Relaxed structures from a DFT study of vanadium on Hf's site in free-standing monolayer 1T-HfS2

They can include metastable forms and reference structures, such as a clean host or a free molecule. Learned potentials proposed many of the starting structures, and made any amorphous part.

A slab (Hf35S72V, charge +1), relaxed in HSE06:
108
Lattice="21.8967 0 0 -10.9484 18.9631 0 0 0 19" pbc="T T F"
S 9.116 1.05 8.036
S 7.285 4.207 8.036
S 10.955 4.212 8.046
S 1.819 7.361 8.039
S 5.467 7.371 8.037
S 9.124 7.382 8.046
S -3.657 10.531 8.046
S -0.003 10.531 8.035
S 3.654 10.537 8.04
S -5.491 13.701 8.048
S -1.83 13.697 8.034
S 1.831 13.701 8.039
S -3.664 16.861 8.036
S 0.004 16.861 8.04
S 1.695 0.984 8.115
S 5.408 1.027 8.061
S 16.489 1.029 8.094
S 20.192 0.983 8.135
S 12.791 1.052 8.053
S -0.006 4.176 8.094
S 3.59 4.173 8.066
S 14.619 4.205 8.064
S 18.3 4.171 8.093
S -1.828 7.358 8.05
S 12.781 7.38 8.057
S 16.429 7.367 8.059
S 14.593 10.545 8.058
S 7.306 10.551 8.052
S 10.951 10.557 8.064
S 5.49 13.708 8.058
S 9.134 13.766 8.095
S 12.76 13.762 8.089
S -7.336 16.868 8.086
S 3.668 16.866 8.058
S 7.333 16.873 8.109
S 10.943 16.992 8.121
V 10.952 18.94 9.188
Hf 7.299 0.014 9.462
Hf 10.949 0.002 9.48
Hf 14.599 0.014 9.49
Hf 5.455 3.154 9.459
Hf 9.119 3.164 9.469
Hf 12.778 3.164 9.487
Hf 16.441 3.153 9.495
Hf -0.001 6.336 9.469
Hf 3.658 6.314 9.461
Hf 7.299 6.317 9.469
Hf 10.949 6.321 9.475
Hf 14.598 6.317 9.494
Hf 18.239 6.313 9.486
Hf -5.473 9.479 9.494
Hf -1.827 9.484 9.473
Hf 1.826 9.484 9.465
Hf 5.473 9.48 9.48
Hf 9.128 9.483 9.487
Hf 12.769 9.483 9.494
Hf -3.648 12.64 9.471
Hf 0 12.642 9.46
Hf 3.648 12.64 9.474
Hf 7.306 12.632 9.487
Hf 14.591 12.631 9.483
Hf 10.948 12.659 9.495
Hf -5.46 15.798 9.462
Hf -1.822 15.804 9.464
Hf 1.821 15.804 9.475
Hf 5.459 15.798 9.485
Hf -1.785 3.176 9.608
Hf 1.786 3.179 9.59
Hf -9.083 15.815 9.598
Hf 9.082 15.817 9.613
Hf -7.3 18.927 9.573
Hf 7.303 18.927 9.605
S 0.007 1.916 10.85
S -9.297 18.013 10.836
S 3.64 2.098 10.936
S 7.285 2.105 10.895
S 10.942 2.107 10.905
S 14.605 2.106 10.924
S 1.815 5.275 10.942
S 5.465 5.259 10.896
S 9.117 5.265 10.902
S 12.771 5.267 10.917
S 16.431 5.263 10.926
S -3.643 8.424 10.914
S 0.002 8.427 10.904
S 3.645 8.418 10.898
S 7.295 8.424 10.905
S 10.946 8.427 10.917
S 14.6 8.43 10.921
S -5.476 11.6 10.913
S -1.824 11.591 10.9
S 1.822 11.587 10.899
S 5.476 11.592 10.911
S 9.124 11.596 10.923
S 12.774 11.6 10.924
S -0.004 14.749 10.899
S 3.648 14.749 10.914
S -3.653 14.755 10.901
S -5.481 17.899 10.935
S -1.839 17.912 10.897
S 1.828 17.911 10.911
S 9.305 18.01 10.852
S 18.263 2.099 10.966
S -1.806 5.277 10.956
S -7.284 14.765 10.952
S 7.287 14.759 10.966
S 10.953 14.769 10.961
S 5.48 17.897 10.963

A slab (Hf35S72V, charge +1, net moment 2 μB), relaxed in HSE06:
108
Lattice="21.8967 0 0 -10.9484 18.9631 0 0 0 19" pbc="T T F"
S 18.215 4.208 7.88
S 20.089 0.872 7.96
S 16.394 1.017 8.01
S 14.6 4.188 8.038
S 0.134 4.266 7.958
S -1.836 7.399 7.973
S 1.883 7.406 8.021
S 16.427 7.357 8.024
S 3.668 10.542 8.041
S -3.67 10.554 8.036
S -0.011 10.558 8.016
S 1.803 13.704 8.044
S 3.622 16.837 8.046
S 7.282 16.77 8.026
S 12.744 1.039 8.074
S 9.071 1.05 8.127
S 7.304 4.202 8.14
S 10.945 4.197 8.093
S 3.773 4.271 8.053
S 5.53 7.392 8.064
S 9.138 7.357 8.097
S 12.778 7.353 8.066
S 7.316 10.516 8.061
S 10.954 10.509 8.079
S 14.593 10.528 8.065
S 9.119 13.635 8.056
S -5.51 13.735 8.095
S -1.86 13.719 8.067
S 5.468 13.672 8.051
S 12.765 13.697 8.113
S 10.917 16.749 8.071
S -3.715 16.88 8.137
S -0.04 16.86 8.082
S -7.361 16.991 8.244
S 5.328 1.023 8.27
S 1.42 1.147 8.647
Hf 20.036 3.125 9.107
Hf 16.426 3.111 9.432
Hf -3.642 6.311 9.431
Hf -0.028 6.378 9.368
Hf -1.837 9.503 9.443
Hf 1.811 9.522 9.438
Hf 7.334 18.92 9.384
Hf 12.784 3.14 9.5
Hf 2.023 3.504 9.499
Hf 10.977 6.311 9.523
Hf 14.619 6.296 9.473
Hf 3.737 6.47 9.498
Hf 5.502 9.526 9.498
Hf 9.146 9.469 9.527
Hf 12.786 9.459 9.503
Hf 16.415 9.475 9.474
Hf -3.671 12.64 9.499
Hf 7.283 12.612 9.497
Hf 10.956 12.61 9.52
Hf 14.57 12.637 9.52
Hf -0.02 12.661 9.473
Hf 3.63 12.654 9.468
Hf 9.059 15.688 9.499
Hf -1.855 15.807 9.526
Hf 1.801 15.802 9.495
Hf 5.445 15.792 9.478
V 10.709 18.548 9.499
Hf 3.661 18.935 9.478
Hf 0 18.952 9.524
Hf 7.289 0 9.568
Hf 5.539 3.163 9.63
Hf 9.15 3.16 9.556
Hf 7.343 6.328 9.558
Hf -5.517 15.779 9.569
Hf 12.72 15.811 9.615
Hf -7.31 18.914 9.894
S 0.286 1.803 10.354
S -1.775 5.125 10.73
S 18.396 2.119 10.757
S 14.652 2.094 10.904
S 12.812 5.248 10.931
S 16.479 5.223 10.863
S 1.814 5.402 10.945
S -3.624 8.38 10.872
S -0.011 8.425 10.857
S 14.624 8.395 10.916
S 3.638 8.483 10.932
S -5.471 11.554 10.925
S -1.835 11.575 10.904
S 1.804 11.59 10.899
S 5.451 11.593 10.934
S 9.108 11.569 10.944
S -0.019 14.74 10.931
S 3.626 14.738 10.918
S 7.251 14.713 10.94
S 9.049 17.826 10.928
S 1.823 17.9 10.933
S 5.482 17.902 10.885
S 7.327 2.109 11.025
S 10.977 2.097 10.962
S 3.63 2.249 11.041
S 5.474 5.333 10.975
S 9.151 5.27 10.981
S 7.298 8.446 10.954
S 10.969 8.413 10.953
S 12.772 11.554 10.952
S -7.314 14.704 10.99
S -3.67 14.737 10.962
S 10.883 14.69 10.973
S -9.287 17.833 11.04
S -1.84 17.904 10.975
S -5.461 17.877 11.12

A slab (Hf35S72V, net moment 1 μB), relaxed in HSE06:
108
Lattice="21.8967 0 0 -10.9484 18.9631 0 0 0 19" pbc="T T F"
S 0 4.201 8.044
S 3.639 4.195 8.047
S 18.257 4.195 8.047
S 1.734 0.985 8.093
S 5.455 1.043 8.063
S 9.118 1.05 8.067
S 12.778 1.049 8.067
S 16.441 1.043 8.063
S 20.163 0.984 8.093
S 7.295 4.212 8.059
S 10.948 4.214 8.061
S 14.602 4.212 8.059
S -1.822 7.365 8.066
S 1.821 7.365 8.066
S 5.466 7.371 8.065
S 9.121 7.38 8.064
S 12.775 7.38 8.063
S 16.43 7.371 8.064
S -3.649 10.535 8.07
S 0 10.531 8.069
S 3.649 10.535 8.071
S 7.299 10.549 8.07
S 14.597 10.549 8.069
S 10.948 10.552 8.069
S -5.48 13.706 8.077
S -1.827 13.696 8.073
S 1.827 13.696 8.073
S 5.48 13.706 8.078
S 9.132 13.743 8.086
S 12.764 13.743 8.085
S -7.318 16.856 8.079
S -3.659 16.855 8.073
S 0 16.854 8.071
S 3.658 16.854 8.074
S 7.317 16.855 8.08
S 10.948 17.003 8.149
V 0 -0.002 9.498
Hf 3.607 0 9.5
Hf 7.285 0 9.5
Hf 10.948 0 9.499
Hf 14.612 0 9.5
Hf 18.289 0 9.499
Hf 1.815 3.113 9.453
Hf 20.081 3.113 9.453
Hf 5.466 3.15 9.484
Hf 9.121 3.159 9.492
Hf 12.775 3.159 9.492
Hf 16.43 3.15 9.484
Hf -3.641 6.306 9.495
Hf 0 6.297 9.5
Hf 3.64 6.306 9.495
Hf 7.295 6.32 9.492
Hf 10.948 6.323 9.493
Hf 14.601 6.32 9.492
Hf -5.474 9.482 9.498
Hf -1.824 9.473 9.5
Hf 1.823 9.473 9.501
Hf 5.474 9.481 9.499
Hf 9.125 9.49 9.497
Hf 12.772 9.49 9.497
Hf -3.653 12.643 9.505
Hf 0 12.64 9.503
Hf 3.653 12.643 9.505
Hf -7.308 12.657 9.503
Hf 7.307 12.657 9.503
Hf 10.948 12.666 9.5
Hf -9.132 15.85 9.548
Hf -5.482 15.813 9.515
Hf -1.827 15.804 9.505
Hf 1.827 15.804 9.506
Hf 5.481 15.813 9.516
Hf 9.132 15.85 9.549
S 0 1.96 10.851
S 3.631 2.108 10.921
S 7.29 2.11 10.926
S 10.948 2.11 10.927
S 14.606 2.11 10.925
S 18.265 2.108 10.921
S -1.816 5.221 10.915
S 1.816 5.221 10.915
S 5.468 5.258 10.921
S 9.122 5.268 10.924
S 12.775 5.268 10.924
S 16.428 5.258 10.921
S -3.649 8.414 10.928
S -0.001 8.412 10.929
S 3.648 8.414 10.929
S 7.299 8.427 10.927
S 10.948 8.431 10.927
S 14.597 8.427 10.926
S -5.481 11.591 10.932
S -1.826 11.583 10.933
S 1.826 11.583 10.933
S 5.481 11.591 10.933
S 9.126 11.597 10.932
S 12.77 11.597 10.932
S 0 14.749 10.936
S -3.653 14.751 10.938
S 3.652 14.751 10.939
S -5.493 17.921 10.936
S -1.83 17.914 10.931
S 1.829 17.914 10.931
S 5.493 17.921 10.936
S -9.215 17.98 10.906
S 9.214 17.98 10.906
S -7.308 14.768 10.952
S 7.308 14.768 10.953
S 10.948 14.763 10.956

A slab (Hf35S72V, charge +2, net moment 1 μB), relaxed in rev-vdW-DF2:
108
Lattice="21.7761 0 0 -10.888 18.8586 0 0 0 19" pbc="T T F"
S 0.128 4.231 7.919
S 18.108 4.178 7.859
S -1.835 7.356 7.937
S 20.022 0.824 7.97
S 16.305 1.018 7.989
S 3.748 4.228 8.038
S 14.518 4.167 8.041
S 16.324 7.318 8.013
S 1.88 7.36 7.983
S -3.662 10.497 8.012
S -0.01 10.502 7.977
S 3.657 10.483 8.011
S 1.796 13.637 8.01
S 5.451 13.599 8.03
S -1.853 13.65 8.038
S 7.266 16.666 8.014
S 3.605 16.756 8.022
S 12.674 1.04 8.069
S 9.016 1.051 8.125
S 7.26 4.176 8.143
S 10.883 4.178 8.101
S 5.506 7.346 8.051
S 9.089 7.319 8.104
S 12.702 7.317 8.075
S 7.29 10.466 8.051
S 10.893 10.46 8.09
S 14.501 10.476 8.063
S 9.09 13.593 8.055
S 12.686 13.649 8.129
S -5.494 13.662 8.084
S 10.892 16.714 8.058
S -3.696 16.799 8.12
S -0.04 16.778 8.064
S -7.346 16.88 8.246
S 5.292 1.014 8.258
S 1.417 1.086 8.614
Hf 19.927 3.14 9.112
Hf -0.022 6.347 9.33
Hf 16.333 3.101 9.448
Hf -3.625 6.284 9.419
Hf -1.822 9.451 9.418
Hf 1.8 9.47 9.414
Hf 3.604 12.584 9.446
V 10.629 18.393 9.443
Hf 7.264 18.817 9.359
Hf 12.71 3.126 9.521
Hf 1.992 3.458 9.486
Hf 14.535 6.26 9.495
Hf 3.708 6.421 9.489
Hf 12.712 9.398 9.532
Hf 16.33 9.417 9.48
Hf 5.462 9.462 9.495
Hf 7.23 12.523 9.498
Hf 14.506 12.54 9.531
Hf -3.641 12.571 9.486
Hf -0.019 12.589 9.452
Hf 8.973 15.572 9.539
Hf -1.838 15.72 9.521
Hf 1.784 15.715 9.485
Hf 5.393 15.708 9.461
Hf 3.633 18.836 9.487
Hf 0.003 18.852 9.535
Hf 7.26 0.007 9.586
Hf 9.096 3.146 9.579
Hf 5.503 3.152 9.649
Hf 7.301 6.292 9.576
Hf 10.913 6.274 9.551
Hf 9.096 9.412 9.553
Hf 10.898 12.529 9.555
Hf -5.461 15.7 9.556
Hf 12.708 15.664 9.696
Hf -7.248 18.823 9.881
S 0.239 1.764 10.345
S -1.758 5.095 10.734
S 18.312 2.091 10.765
S -0.009 8.373 10.846
S 14.581 2.078 10.933
S 16.401 5.196 10.886
S 1.789 5.359 10.937
S -3.594 8.334 10.88
S 3.61 8.436 10.934
S 14.551 8.354 10.949
S -5.434 11.498 10.946
S -1.82 11.51 10.903
S 1.795 11.525 10.894
S 5.418 11.54 10.944
S -0.014 14.654 10.937
S 3.61 14.656 10.92
S 5.466 17.8 10.896
S 9.048 17.784 10.932
S 10.918 2.082 10.996
S 9.094 5.242 11.02
S 12.744 5.22 10.971
S 5.429 5.305 10.999
S 7.246 8.406 10.981
S 10.906 8.372 10.996
S 9.046 11.517 10.976
S 12.708 11.499 10.992
S -7.255 14.631 11.045
S 10.81 14.623 11.009
S -3.647 14.654 10.972
S 7.206 14.651 10.975
S -9.33 17.766 11.007
S -1.829 17.798 10.997
S 1.818 17.796 10.951
S 7.279 2.095 11.058
S 3.59 2.227 11.058
S -5.44 17.774 11.141

A slab (Hf35S72V, charge +1, net moment 2 μB), relaxed in r2SCAN+rVV10:
108
Lattice="21.7999 0 0 -10.8999 18.8793 0 0 0 19" pbc="T T F"
S 20.006 0.867 7.943
S 18.135 4.191 7.871
S 0.132 4.251 7.94
S 16.325 1.013 8
S 3.757 4.247 8.044
S 14.536 4.172 8.03
S 16.353 7.329 8.019
S -1.828 7.369 7.966
S 1.875 7.376 8.014
S -3.656 10.512 8.034
S -0.011 10.514 8.014
S 3.651 10.498 8.038
S 1.794 13.646 8.041
S 5.444 13.613 8.05
S 7.253 16.692 8.02
S 3.608 16.763 8.04
S 9.028 1.046 8.123
S 12.688 1.035 8.067
S 7.271 4.183 8.134
S 10.896 4.18 8.087
S 9.097 7.327 8.091
S 12.721 7.324 8.061
S 5.504 7.36 8.058
S 7.284 10.473 8.058
S 10.905 10.467 8.077
S 14.528 10.487 8.065
S 9.081 13.581 8.056
S 12.706 13.645 8.118
S -5.489 13.681 8.097
S -1.854 13.66 8.066
S 10.869 16.681 8.07
S -3.702 16.808 8.137
S -0.04 16.787 8.078
S -7.338 16.919 8.248
S 5.302 1.02 8.267
S 1.427 1.125 8.643
Hf 19.953 3.111 9.099
Hf 16.356 3.098 9.424
Hf -3.626 6.285 9.426
Hf -0.028 6.348 9.36
Hf -1.829 9.462 9.442
Hf 1.801 9.481 9.439
Hf 7.313 18.839 9.373
Hf 12.729 3.127 9.495
Hf 2.009 3.476 9.486
Hf 10.929 6.285 9.52
Hf 14.555 6.27 9.47
Hf 3.716 6.436 9.492
Hf 9.106 9.429 9.527
Hf 12.73 9.42 9.502
Hf 16.341 9.437 9.475
Hf 5.474 9.483 9.497
Hf -3.656 12.587 9.504
Hf -0.022 12.607 9.475
Hf 3.612 12.6 9.468
Hf 7.249 12.556 9.499
Hf 10.91 12.557 9.527
Hf 14.502 12.589 9.525
Hf 9.014 15.617 9.504
Hf -1.848 15.74 9.527
Hf 1.792 15.735 9.495
Hf 5.419 15.727 9.478
V 10.655 18.458 9.503
Hf 0.002 18.87 9.523
Hf 3.651 18.854 9.474
Hf 7.257 0.003 9.572
Hf 9.109 3.147 9.553
Hf 5.513 3.15 9.63
Hf 7.31 6.3 9.554
Hf -5.495 15.715 9.576
Hf 12.659 15.753 9.635
Hf -7.279 18.835 9.9
S 0.265 1.799 10.353
S -1.766 5.102 10.728
S 18.32 2.107 10.754
S 14.591 2.087 10.903
S 12.756 5.226 10.931
S 16.407 5.199 10.861
S 1.802 5.368 10.938
S -3.607 8.341 10.874
S -0.011 8.385 10.858
S 3.62 8.443 10.932
S 14.558 8.358 10.919
S -5.447 11.505 10.932
S -1.827 11.525 10.91
S 1.796 11.54 10.904
S 5.426 11.543 10.938
S 9.065 11.519 10.949
S -0.018 14.678 10.936
S 3.61 14.675 10.921
S 7.219 14.653 10.948
S 1.817 17.824 10.934
S 5.461 17.826 10.886
S 9.011 17.754 10.939
S 7.295 2.103 11.028
S 10.93 2.091 10.963
S 3.614 2.243 11.047
S 9.11 5.248 10.981
S 5.448 5.312 10.975
S 7.265 8.41 10.955
S 10.919 8.377 10.955
S 12.715 11.504 10.961
S -7.283 14.643 11.003
S 10.829 14.627 10.985
S -3.654 14.674 10.968
S -1.83 17.827 10.979
S -9.249 17.762 11.061
S -5.436 17.802 11.129

A slab (Hf35S72V, charge +1), relaxed in rev-vdW-DF2:
108
Lattice="21.7761 0 0 -10.888 18.8586 0 0 0 19" pbc="T T F"
S 9.061 1.046 8.039
S 12.715 1.046 8.039
S 7.242 4.179 8.043
S 10.889 4.184 8.039
S 14.536 4.18 8.048
S -1.814 7.31 8.033
S 1.812 7.31 8.029
S 5.437 7.323 8.031
S 9.07 7.334 8.034
S 12.708 7.335 8.038
S 16.34 7.324 8.038
S -3.638 10.472 8.02
S -0.002 10.469 8.006
S 3.637 10.472 8.013
S 7.265 10.487 8.027
S 10.89 10.494 8.039
S 14.513 10.487 8.035
S -5.463 13.63 8.03
S -1.823 13.626 8.007
S 1.82 13.627 8.004
S 5.463 13.632 8.024
S -3.648 16.777 8.031
S -0.001 16.775 8.021
S 3.647 16.778 8.029
S 1.71 0.994 8.141
S 5.377 1.022 8.077
S 16.401 1.022 8.08
S 20.069 0.992 8.147
S 0 4.138 8.102
S 3.569 4.144 8.083
S 18.207 4.146 8.086
S 9.086 13.691 8.072
S 12.693 13.689 8.073
S -7.299 16.786 8.089
S 7.302 16.787 8.088
S 10.888 16.871 8.115
V 10.897 18.822 9.207
Hf 0 12.571 9.441
Hf 7.261 0.016 9.487
Hf 10.89 0.004 9.491
Hf 14.52 0.016 9.486
Hf 5.424 3.136 9.489
Hf 9.069 3.147 9.49
Hf 12.708 3.146 9.491
Hf 16.353 3.134 9.493
Hf -0.001 6.3 9.476
Hf 3.64 6.277 9.478
Hf 7.259 6.281 9.484
Hf 10.889 6.284 9.477
Hf 14.517 6.28 9.49
Hf 18.137 6.274 9.485
Hf -1.818 9.431 9.461
Hf 1.817 9.431 9.456
Hf 5.444 9.425 9.479
Hf 9.078 9.429 9.483
Hf 12.698 9.429 9.487
Hf 16.333 9.423 9.489
Hf -3.628 12.569 9.46
Hf 3.628 12.569 9.453
Hf 7.268 12.559 9.472
Hf 10.887 12.588 9.485
Hf 14.509 12.557 9.48
Hf -5.429 15.709 9.467
Hf -1.81 15.717 9.461
Hf 1.811 15.717 9.459
Hf 5.429 15.71 9.464
Hf -1.773 3.156 9.64
Hf 1.775 3.16 9.641
Hf -9.033 15.725 9.616
Hf 9.033 15.727 9.62
Hf -7.259 18.822 9.615
Hf 7.265 18.821 9.618
S 0.002 1.928 10.915
S 7.253 2.093 10.939
S 10.888 2.093 10.934
S 14.524 2.091 10.94
S 5.438 5.238 10.936
S 9.072 5.24 10.933
S 12.703 5.239 10.935
S 16.338 5.236 10.941
S -3.621 8.382 10.924
S 0.002 8.387 10.916
S 3.623 8.382 10.917
S 7.255 8.384 10.925
S 10.886 8.383 10.931
S 14.519 8.383 10.932
S -5.443 11.535 10.923
S -1.81 11.528 10.904
S 1.813 11.527 10.9
S 5.443 11.534 10.914
S 9.071 11.531 10.931
S 12.702 11.531 10.935
S -3.628 14.667 10.916
S 0.001 14.663 10.903
S 3.629 14.665 10.911
S -1.822 17.804 10.925
S 1.822 17.803 10.924
S -9.238 17.898 10.887
S 9.237 17.895 10.891
S 3.632 2.088 10.994
S 18.147 2.088 10.996
S -1.801 5.26 10.984
S 1.803 5.263 10.982
S -7.239 14.674 10.975
S 7.236 14.671 10.972
S 10.889 14.67 10.983
S -5.443 17.79 10.976
S 5.442 17.788 10.974

A slab (Hf35S72V, net moment 1 μB), relaxed in rev-vdW-DF2:
108
Lattice="21.7761 0 0 -10.888 18.8586 0 0 0 19" pbc="T T F"
S 5.418 1.041 8.039
S 9.066 1.044 8.049
S -0.005 4.17 8.048
S 3.606 4.172 8.045
S 7.251 4.187 8.044
S 9.072 7.337 8.049
S 12.692 13.65 8.048
S -7.276 16.769 8.037
S -3.639 16.765 8.048
S 1.711 0.99 8.075
S 12.713 1.044 8.054
S 16.368 1.037 8.06
S 20.071 0.985 8.107
S 10.89 4.189 8.05
S 14.528 4.185 8.054
S 18.172 4.166 8.057
S -1.811 7.323 8.055
S 1.809 7.325 8.052
S 5.436 7.331 8.05
S 12.706 7.336 8.052
S 16.34 7.328 8.054
S -3.63 10.476 8.052
S 0 10.474 8.053
S 3.629 10.479 8.053
S 7.26 10.488 8.053
S 10.888 10.489 8.051
S 14.516 10.487 8.052
S -5.451 13.627 8.051
S -1.817 13.622 8.051
S 1.818 13.622 8.055
S 5.45 13.632 8.058
S 9.08 13.655 8.056
S 0.002 16.763 8.052
S 3.643 16.764 8.059
S 7.276 16.775 8.055
S 10.886 16.886 8.094
Hf 3.579 0.007 9.477
Hf 7.241 0 9.495
Hf 10.888 0.001 9.498
Hf 14.535 0.002 9.502
Hf -1.787 3.103 9.515
Hf 1.788 3.094 9.494
Hf 5.427 3.136 9.484
Hf 9.068 3.141 9.493
Hf 12.708 3.141 9.499
Hf 16.349 3.133 9.498
Hf -3.621 6.271 9.501
Hf 0.003 6.268 9.506
Hf 3.619 6.269 9.496
Hf 7.253 6.284 9.493
Hf 10.888 6.286 9.497
Hf 14.522 6.283 9.5
Hf -5.443 9.428 9.5
Hf -1.814 9.424 9.5
Hf 1.815 9.424 9.501
Hf 5.444 9.429 9.499
Hf 9.072 9.435 9.497
Hf 12.702 9.436 9.499
Hf -7.266 12.585 9.498
Hf -3.634 12.576 9.498
Hf 0 12.572 9.5
Hf 3.635 12.575 9.504
Hf 7.269 12.589 9.501
Hf 10.885 12.591 9.494
Hf -5.46 15.727 9.499
Hf -1.82 15.719 9.498
Hf 1.819 15.719 9.503
Hf 5.458 15.723 9.513
Hf 9.095 15.764 9.515
Hf 12.679 15.752 9.493
V -10.886 18.852 9.498
Hf 7.309 18.853 9.52
S 0.003 1.974 10.911
S 3.615 2.082 10.944
S 7.246 2.095 10.938
S 10.886 2.096 10.944
S 14.526 2.095 10.948
S 1.809 5.207 10.945
S 5.438 5.228 10.94
S 9.07 5.237 10.942
S 12.704 5.238 10.946
S 16.339 5.231 10.948
S -3.629 8.374 10.947
S 0 8.372 10.948
S 3.629 8.372 10.945
S 7.259 8.38 10.944
S 10.888 8.385 10.945
S 14.518 8.383 10.946
S -5.452 11.532 10.945
S -1.818 11.524 10.946
S 1.815 11.523 10.948
S 5.451 11.529 10.947
S 9.078 11.534 10.947
S 12.699 11.536 10.944
S -7.282 14.694 10.944
S -3.64 14.675 10.944
S -0.002 14.671 10.947
S -5.479 17.822 10.938
S -1.825 17.816 10.943
S 1.821 17.816 10.947
S -9.182 17.876 10.895
S 9.176 17.869 10.925
S 18.162 2.088 10.963
S -1.805 5.212 10.954
S 3.636 14.672 10.953
S 7.279 14.686 10.956
S 10.893 14.687 10.956
S 5.469 17.818 10.958

A slab (Hf35S72V, charge -1, net moment 2 μB), relaxed in rev-vdW-DF2:
108
Lattice="21.7761 0 0 -10.888 18.8586 0 0 0 19" pbc="T T F"
S 5.426 1.034 8.045
S 9.069 1.037 8.047
S 12.708 1.037 8.048
S 16.349 1.034 8.046
S 3.609 4.183 8.044
S 7.254 4.188 8.03
S 10.888 4.187 8.032
S 14.523 4.188 8.031
S 18.167 4.183 8.045
S 5.432 7.336 8.046
S 9.07 7.336 8.031
S 12.706 7.336 8.032
S 16.344 7.336 8.048
S 7.251 10.487 8.047
S 10.888 10.483 8.03
S 14.525 10.487 8.047
S 9.07 13.642 8.046
S 12.706 13.643 8.046
S 1.75 1.01 8.065
S 20.026 1.01 8.067
S 0 4.187 8.055
S -1.804 7.332 8.066
S 1.803 7.332 8.066
S -3.621 10.482 8.065
S 0 10.476 8.074
S 3.621 10.482 8.064
S -5.441 13.631 8.066
S -1.815 13.621 8.074
S 1.815 13.621 8.074
S 5.44 13.632 8.066
S -7.263 16.765 8.056
S -3.637 16.754 8.066
S 0 16.754 8.065
S 3.637 16.755 8.067
S 7.263 16.766 8.056
S 10.888 16.84 8.068
V 0 0 9.5
Hf 3.544 0 9.5
Hf 7.226 0.001 9.5
Hf 10.888 0 9.5
Hf 14.549 0 9.501
Hf 18.23 0.001 9.502
Hf -1.774 3.072 9.5
Hf 1.772 3.07 9.499
Hf 5.42 3.13 9.467
Hf 9.065 3.137 9.478
Hf 12.709 3.137 9.478
Hf 16.354 3.131 9.468
Hf -3.614 6.259 9.501
Hf 0 6.259 9.533
Hf 3.613 6.259 9.499
Hf 7.249 6.283 9.477
Hf 10.888 6.287 9.477
Hf 14.526 6.284 9.479
Hf -5.444 9.429 9.5
Hf -1.816 9.42 9.522
Hf 1.816 9.419 9.522
Hf 5.444 9.429 9.499
Hf 9.071 9.439 9.477
Hf 12.704 9.44 9.478
Hf -7.274 12.6 9.501
Hf -3.638 12.576 9.521
Hf 0 12.573 9.522
Hf 3.639 12.575 9.522
Hf 7.275 12.6 9.499
Hf 10.887 12.6 9.468
Hf -5.468 15.73 9.532
Hf -1.823 15.722 9.522
Hf 1.822 15.722 9.522
Hf 5.466 15.729 9.533
Hf -9.115 15.786 9.501
Hf 9.113 15.79 9.502
S 0 2.02 10.933
S 3.625 2.093 10.944
S 7.251 2.104 10.934
S 10.888 2.105 10.935
S 14.524 2.105 10.935
S 18.151 2.094 10.946
S 5.448 5.228 10.933
S 9.073 5.239 10.925
S 12.703 5.239 10.926
S 16.328 5.228 10.934
S 7.267 8.377 10.934
S 10.888 8.382 10.925
S 14.509 8.377 10.935
S 9.084 11.527 10.934
S 12.691 11.527 10.934
S 10.888 14.672 10.945
S -9.14 17.849 10.934
S 9.138 17.849 10.936
S -1.818 5.217 10.955
S 1.818 5.217 10.954
S -3.637 8.373 10.953
S 0 8.376 10.97
S 3.637 8.372 10.952
S -5.456 11.523 10.953
S -1.818 11.523 10.968
S 1.818 11.523 10.968
S 5.456 11.523 10.952
S -7.279 14.676 10.956
S -3.634 14.671 10.97
S 0 14.671 10.968
S 3.634 14.671 10.97
S 7.28 14.676 10.955
S -5.462 17.825 10.955
S -1.819 17.822 10.953
S 1.819 17.822 10.953
S 5.461 17.825 10.956
